Relaxed structures: YSi on Si(110), with segregated As

The contact is strained to fit the semiconductor's face, in one or more orientations, and the learned potential PET-MAD chose the terminations. DFT then relaxed each cell, with the semiconductor's middle held.

A periodic cell with two interfaces (As2Si62Y16), relaxed in r2SCAN:
80
Lattice="3.8464 5.4397 0 -3.8464 5.4397 0 -0.0197 0.5544 39.0309" pbc="T T T"
Si -1.923 2.72 0
Si 1.923 2.72 0
Si 0 4.08 0
Si 0 9.519 0
Si 0 5.44 1.923
Si -1.923 6.8 1.923
Si 1.923 6.8 1.923
Si 0 10.879 1.923
Si 0 4.08 3.846
Si -1.923 8.159 3.846
Si 1.923 8.159 3.846
Si 0 9.519 3.846
Si -0.003 5.438 5.764
Si -1.926 6.803 5.781
Si 1.921 6.802 5.78
Si -0.003 10.878 5.762
Si -0.005 4.076 7.674
Si -1.929 8.156 7.713
Si 1.919 8.156 7.713
Si -0.005 9.512 7.67
Si -0.007 5.439 9.592
Si -0.007 10.879 9.581
Si -1.931 6.799 9.656
Si 1.917 6.8 9.656
Si -0.009 3.996 11.417
Si -0.009 9.41 11.38
Si -1.943 8.049 11.671
Si 1.924 8.049 11.671
Y -1.953 5.491 12.986
Y 1.934 5.491 12.986
Y -0.01 2.846 14.114
Y -0.01 8.284 14.063
As -0.01 5.657 15.207
Si -0.009 11.042 15.231
Si -1.999 4.139 15.804
Si 1.979 4.139 15.804
Y -1.956 6.954 16.978
Y 1.936 6.951 16.978
Y -0.013 4.329 18.055
Y -0.008 9.761 18.083
Si -0.008 1.672 19.245
Si -0.013 7.102 19.237
Si -1.931 5.683 19.808
Si 1.91 5.673 19.8
Y -1.937 3.025 20.96
Y -1.931 8.456 20.988
Y -0.034 0.396 22.065
Y 0.012 5.833 22.065
Si -0.074 3.208 23.236
Si 0.054 8.649 23.236
As -1.935 7.133 23.832
Si 1.912 7.188 23.808
Y 1.913 4.504 24.923
Y -1.934 4.505 24.973
Y -0.033 1.86 26.051
Y 0.009 7.3 26.051
Si -0.001 4.743 27.364
Si -0.022 10.182 27.363
Si 1.911 3.356 27.618
Si -1.935 3.382 27.655
Si -0.014 0.553 29.376
Si -0.012 5.993 29.376
Si -1.936 7.352 29.442
Si 1.91 7.352 29.451
Si -0.014 4.636 31.319
Si -0.015 10.076 31.319
Si -1.938 3.28 31.362
Si 1.908 3.278 31.358
Si -0.017 0.551 33.251
Si -0.016 5.991 33.251
Si -1.939 7.354 33.268
Si 1.907 7.355 33.269
Si -1.943 3.274 35.185
Si 1.903 3.274 35.185
Si -0.02 4.634 35.185
Si -0.02 10.074 35.185
Si -0.02 0.554 37.108
Si -0.02 5.994 37.108
Si -1.943 7.354 37.108
Si 1.903 7.354 37.108

A periodic cell with two interfaces (As2Si96Y20), relaxed in r2SCAN:
118
Lattice="3.8464 5.4397 0 -7.6929 5.4397 0 -1.3752 -0.8502 39.1966" pbc="T T T"
Si -1.923 2.72 0
Si 1.923 2.72 0
Si -3.846 4.08 0
Si 0 4.08 0
Si -1.923 8.159 0
Si -3.846 9.519 0
Si -1.923 1.36 1.923
Si -7.693 5.44 1.923
Si -3.846 5.44 1.923
Si 0 5.44 1.923
Si -5.77 6.8 1.923
Si -1.923 6.8 1.923
Si -1.923 2.72 3.846
Si -3.846 4.08 3.846
Si 0 4.08 3.846
Si -5.77 8.159 3.846
Si -1.923 8.159 3.846
Si -3.846 9.519 3.846
Si -1.927 1.348 5.755
Si -7.677 5.449 5.764
Si -3.863 5.423 5.777
Si -0.006 5.426 5.783
Si -5.757 6.818 5.78
Si -1.935 6.781 5.766
Si -1.954 2.724 7.653
Si 0 4.049 7.708
Si -3.896 4.052 7.7
Si -1.944 8.096 7.71
Si -5.728 8.185 7.709
Si -3.804 9.544 7.691
Si -1.93 1.303 9.503
Si -0.021 5.385 9.649
Si -7.623 5.533 9.568
Si -1.98 6.707 9.636
Si -3.907 5.35 9.665
Si -5.712 6.903 9.676
As -1.952 2.518 11.522
Si -3.715 9.685 11.502
Si -3.927 3.949 11.608
Si -0.041 4.032 11.615
Si -2.059 8.007 11.571
Si -5.608 8.193 11.714
Si -6.646 5.295 13.524
Si -0.743 5.24 13.598
Y -3.691 6.111 13.61
Y 2.102 5.944 13.721
Y -4.812 2.813 14.263
Y 0.933 2.742 14.386
Si -1.985 3.474 14.662
Si -3.942 8.955 14.682
Si -3.327 4.685 16.297
Si 2.421 4.647 16.381
Y -6.239 5.298 16.496
Y -0.451 5.302 16.524
Y -3.511 7.502 17.128
Y -1.602 2.067 17.164
Si -4.511 2.74 17.284
Si 1.247 2.72 17.341
Si -5.847 3.918 19.074
Si -0.081 3.901 19.107
Y -2.983 4.563 19.286
Y 2.776 4.572 19.29
Y -6.043 6.796 19.903
Y -0.283 6.805 19.908
Si -1.266 2.009 20.118
Si -3.186 7.465 20.086
Si -2.605 3.189 21.909
Si -4.516 8.648 21.852
Y -5.514 3.863 22.03
Y 0.241 3.869 22.065
Y -0.882 0.634 22.699
Y -2.823 6.07 22.672
Si -5.696 6.725 22.813
Si 0.051 6.688 22.898
Si 0.665 2.42 24.512
Si -1.292 7.901 24.533
Y -4.212 8.636 24.811
Y -2.312 3.123 24.93
Y -5.383 5.433 25.473
Y 0.411 5.267 25.587
Si -2.539 6.139 25.599
Si -0.482 0.644 25.67
Si -5.376 8.633 27.48
Si -3.213 1.995 27.586
Si -1.235 3.379 27.626
Si -3.251 7.35 27.58
Si 0.423 1.702 27.693
As -5.188 3.425 27.674
Si 2.417 4.484 29.519
Si -3.275 6 29.548
Si 0.612 6.037 29.531
Si -1.316 4.68 29.56
Si -7.211 5.854 29.627
Si -5.212 4.643 29.692
Si 0.508 1.844 31.505
Si -3.247 1.896 31.496
Si -5.189 3.224 31.544
Si -1.353 3.292 31.487
Si -3.297 7.339 31.487
Si -5.261 8.643 31.486
Si -5.217 4.601 33.442
Si -1.363 4.608 33.43
Si 2.46 4.571 33.416
Si -7.16 5.941 33.432
Si -3.292 5.963 33.414
Si 0.566 5.965 33.419
Si -3.298 1.87 35.35
Si 0.548 1.87 35.35
Si -5.222 3.23 35.35
Si -1.375 3.23 35.35
Si -3.298 7.309 35.35
Si -5.222 8.669 35.35
Si -5.222 4.59 37.273
Si -1.375 4.59 37.273
Si 2.471 4.59 37.273
Si -7.145 5.949 37.273
Si -3.298 5.949 37.273
Si 0.548 5.949 37.273

A periodic cell with two interfaces (As2Si96Y20), relaxed in r2SCAN:
118
Lattice="-3.8464 5.4397 0 -7.6929 -5.4397 0 -3.0823 -2.8164 39.2707" pbc="T T T"
Si -5.77 -2.72 0
Si -7.693 -1.36 0
Si -3.846 -1.36 0
Si -5.77 2.72 0
Si -1.923 2.72 0
Si -3.846 4.08 0
Si -7.693 -5.44 1.923
Si -5.77 -4.08 1.923
Si -7.693 0 1.923
Si -3.846 0 1.923
Si -5.77 1.36 1.923
Si -1.923 1.36 1.923
Si -9.616 -2.72 3.846
Si -5.77 -2.72 3.846
Si -7.693 -1.36 3.846
Si -3.846 -1.36 3.846
Si -5.77 2.72 3.846
Si -3.846 4.08 3.846
Si -7.695 0.017 5.749
Si -7.681 -5.455 5.768
Si -5.775 -4.067 5.777
Si -3.845 -0.001 5.774
Si -1.911 1.345 5.759
Si -5.768 1.369 5.783
Si -9.59 -2.755 7.685
Si -5.782 -2.694 7.703
Si -11.51 -1.393 7.678
Si -7.707 -1.341 7.657
Si -3.85 -1.343 7.712
Si -5.768 2.73 7.719
Si -7.725 0.096 9.51
Si -7.637 -5.541 9.624
Si -9.542 -4.157 9.583
Si -5.826 -4.057 9.623
Si -3.835 0.021 9.636
Si -5.766 1.385 9.668
Si -5.806 -2.61 11.495
As -7.76 -1.209 11.468
Si -9.5 -2.954 11.572
Si -11.381 -1.457 11.595
Si -3.902 -1.203 11.619
Si -5.794 2.775 11.604
Si -6.586 -2.877 13.697
Y -6.278 0.128 13.708
Y -8.361 -5.183 13.766
Si -4.811 2.687 13.802
Y -9.5 -1.937 14.239
Y -3.708 -1.988 14.39
Si -3.459 0.94 14.643
Si -9.138 0.868 14.67
Si -10.733 0.058 16.374
Si -4.956 0.05 16.381
Y -6.534 -2.462 16.534
Y -4.623 2.995 16.599
Y -9.644 -4.592 17.169
Y -7.707 0.82 17.204
Si -9.304 -1.703 17.322
Si -3.554 -1.698 17.362
Si -10.848 -2.555 19.122
Si -5.095 -2.56 19.122
Y -10.529 0.358 19.305
Y -4.766 0.361 19.324
Y -7.888 -1.794 19.937
Y -2.124 -1.791 19.956
Si -9.497 -4.318 20.138
Si -7.558 1.127 20.139
Si -9.102 0.264 21.9
Si -3.353 0.268 21.939
Y -10.707 -2.282 22.093
Y -4.951 -2.254 22.057
Y -8.036 -4.433 22.664
Y -6.126 1.024 22.731
Si -7.705 -1.488 22.881
Si -1.929 -1.496 22.89
Si -9.207 -2.381 24.618
Si -3.528 -2.307 24.594
Y -8.959 0.546 24.878
Y -10.859 -4.943 25.023
Si -7.857 -4.126 25.462
Y -11.999 -1.699 25.501
Y -6.387 -1.571 25.552
Si -6.086 1.435 25.571
Si -8.792 -0.248 27.649
Si -8.999 -5.436 27.673
Si -6.897 -4.226 27.668
Si -10.879 -3.938 27.696
As -4.928 -0.241 27.801
Si -6.884 1.159 27.767
Si -6.928 -2.836 29.602
Si -8.859 -1.472 29.633
Si -12.75 -1.353 29.644
Si -6.869 2.603 29.644
Si -10.844 -2.736 29.685
Si -4.969 -1.547 29.759
Si -8.878 -5.502 31.591
Si -6.928 -4.183 31.55
Si -10.797 -4.138 31.585
Si -8.846 -0.109 31.558
Si -4.988 -0.112 31.614
Si -6.914 1.241 31.565
Si -10.786 -2.8 33.511
Si -6.928 -2.825 33.488
Si -8.851 -1.454 33.495
Si -5.002 -1.472 33.52
Si -12.708 -1.44 33.501
Si -6.921 2.612 33.493
Si -8.852 -5.536 35.424
Si -10.775 -4.176 35.424
Si -6.929 -4.176 35.424
Si -8.852 -0.097 35.424
Si -5.005 -0.097 35.424
Si -6.929 1.263 35.424
Si -10.775 -2.816 37.348
Si -6.929 -2.816 37.348
Si -12.698 -1.457 37.348
Si -8.852 -1.456 37.348
Si -5.005 -1.456 37.348
Si -6.929 2.623 37.348

A periodic cell with two interfaces (As4Si122Y24), relaxed in r2SCAN:
150
Lattice="3.8464 5.4397 0 -11.5393 5.4397 0 3.8316 -0.4109 37.4872" pbc="T T T"
Si -5.77 2.72 0
Si -1.923 2.72 0
Si 1.923 2.72 0
Si -7.693 4.08 0
Si -3.846 4.08 0
Si 0 4.08 0
Si -5.77 8.159 0
Si -7.693 9.519 0
Si -1.923 1.36 1.923
Si -7.693 5.44 1.923
Si -3.846 5.44 1.923
Si 0 5.44 1.923
Si 3.846 5.44 1.923
Si -9.616 6.8 1.923
Si -5.77 6.8 1.923
Si -1.923 6.8 1.923
Si -1.923 2.72 3.846
Si 1.923 2.72 3.846
Si -7.693 4.08 3.846
Si -3.846 4.08 3.846
Si 0 4.08 3.846
Si -5.77 8.159 3.846
Si -1.923 8.159 3.846
Si -7.693 9.519 3.846
Si -1.917 1.353 5.752
Si -7.703 5.436 5.784
Si -3.851 5.445 5.754
Si -0.003 5.443 5.779
Si 3.847 5.429 5.777
Si -9.625 6.807 5.78
Si -5.776 6.8 5.773
Si -1.926 6.805 5.777
Si -1.909 2.729 7.652
Si 1.903 2.735 7.706
Si -7.708 4.073 7.716
Si -3.848 4.065 7.651
Si -0.007 4.119 7.73
Si -5.781 8.143 7.706
Si -1.935 8.156 7.711
Si -7.696 9.512 7.708
Si -1.891 1.319 9.527
Si -3.853 5.464 9.528
Si 1.895 1.353 9.611
Si -7.723 5.452 9.633
Si -5.781 6.801 9.646
Si 3.854 5.376 9.668
Si -0.011 5.483 9.682
Si -1.948 6.844 9.673
Si -1.84 2.859 11.276
Si -3.922 3.995 11.346
Si 1.919 2.582 11.605
Si 3.872 4.053 11.639
Si -7.849 4.217 11.639
Si 0.089 4.185 11.641
Si -5.802 8.049 11.64
Si -2.088 8.186 11.63
As -1.61 1.319 13.069
Si -3.679 5.486 13.091
Y -6.64 6.028 13.794
Y 1.056 0.558 13.863
Y -0.402 7.659 13.921
Y 2.067 4.079 13.971
Y -3.97 8.009 14.014
Y -1.413 4.107 14.194
As -6.555 8.787 15.263
Si -4.016 5.087 15.367
Si -1.431 1.496 15.485
Si 2.954 1.877 15.879
Si -5.955 3.787 15.917
Si 0.418 5.589 15.998
Y 0.448 2.843 17.125
Y -8.533 4.66 17.099
Y -2.161 6.483 17.154
Y -5.755 6.633 17.244
Y -3.206 2.998 17.276
Y 3.238 4.777 17.256
Si 3.191 2.053 18.402
Si -5.785 3.893 18.423
Si 0.615 5.7 18.434
Si 1.274 0.72 19.046
Si -1.302 4.366 19.08
Si -3.865 7.966 19.06
Y -1.349 1.642 20.226
Y -3.895 5.225 20.239
Y -6.443 8.861 20.209
Y -7.489 5.376 20.327
Y 1.441 3.578 20.356
Y -1.117 7.197 20.383
Si 1.472 0.827 21.484
Si -1.065 4.54 21.608
Si -3.697 8.071 21.568
Si 3.321 4.924 22
Si -5.635 6.769 22.12
As -3.094 3.067 22.219
Y 3.302 2.31 23.278
Y -0.177 2.328 23.512
Y -5.673 3.831 23.469
Y 0.825 5.854 23.627
Y -5.398 9.648 23.577
Y -3.02 5.824 23.691
As 3.489 5.085 24.419
Si -5.991 6.35 24.392
Si 1.819 2.2 25.842
Si -3.833 3.792 25.842
Si -1.778 7.613 25.842
Si -1.968 2.349 25.85
Si -0.007 3.809 25.882
Si -3.7 9.078 25.853
Si -5.715 7.834 26.137
Si 3.745 3.535 26.205
Si 1.918 0.905 27.802
Si -7.684 4.983 27.811
Si -3.854 5.033 27.84
Si -1.91 6.379 27.85
Si 1.897 6.458 27.817
Si 0.012 5.038 27.876
Si 3.794 5.072 27.956
Si -5.783 6.368 27.958
Si -1.936 2.32 29.779
Si 1.914 2.27 29.755
Si -3.851 3.69 29.78
Si 0.005 3.656 29.781
Si 3.814 3.663 29.833
Si -5.786 7.766 29.835
Si -1.923 7.757 29.769
Si -3.85 9.112 29.775
Si 1.911 0.947 31.707
Si -7.706 5.024 31.71
Si -3.855 5.03 31.714
Si -0.006 5.022 31.708
Si 3.824 5.037 31.735
Si -5.781 6.385 31.732
Si -1.928 6.393 31.702
Si 1.907 6.401 31.709
Si -1.938 2.309 33.641
Si 1.908 2.309 33.641
Si -3.861 3.669 33.641
Si -0.015 3.669 33.641
Si 3.832 3.669 33.641
Si -5.784 7.749 33.641
Si -1.938 7.749 33.641
Si -3.861 9.109 33.641
Si 1.908 0.949 35.564
Si -7.708 5.029 35.564
Si -3.861 5.029 35.564
Si -0.015 5.029 35.564
Si 3.832 5.029 35.564
Si -5.784 6.389 35.564
Si -1.938 6.389 35.564
Si 1.908 6.389 35.564
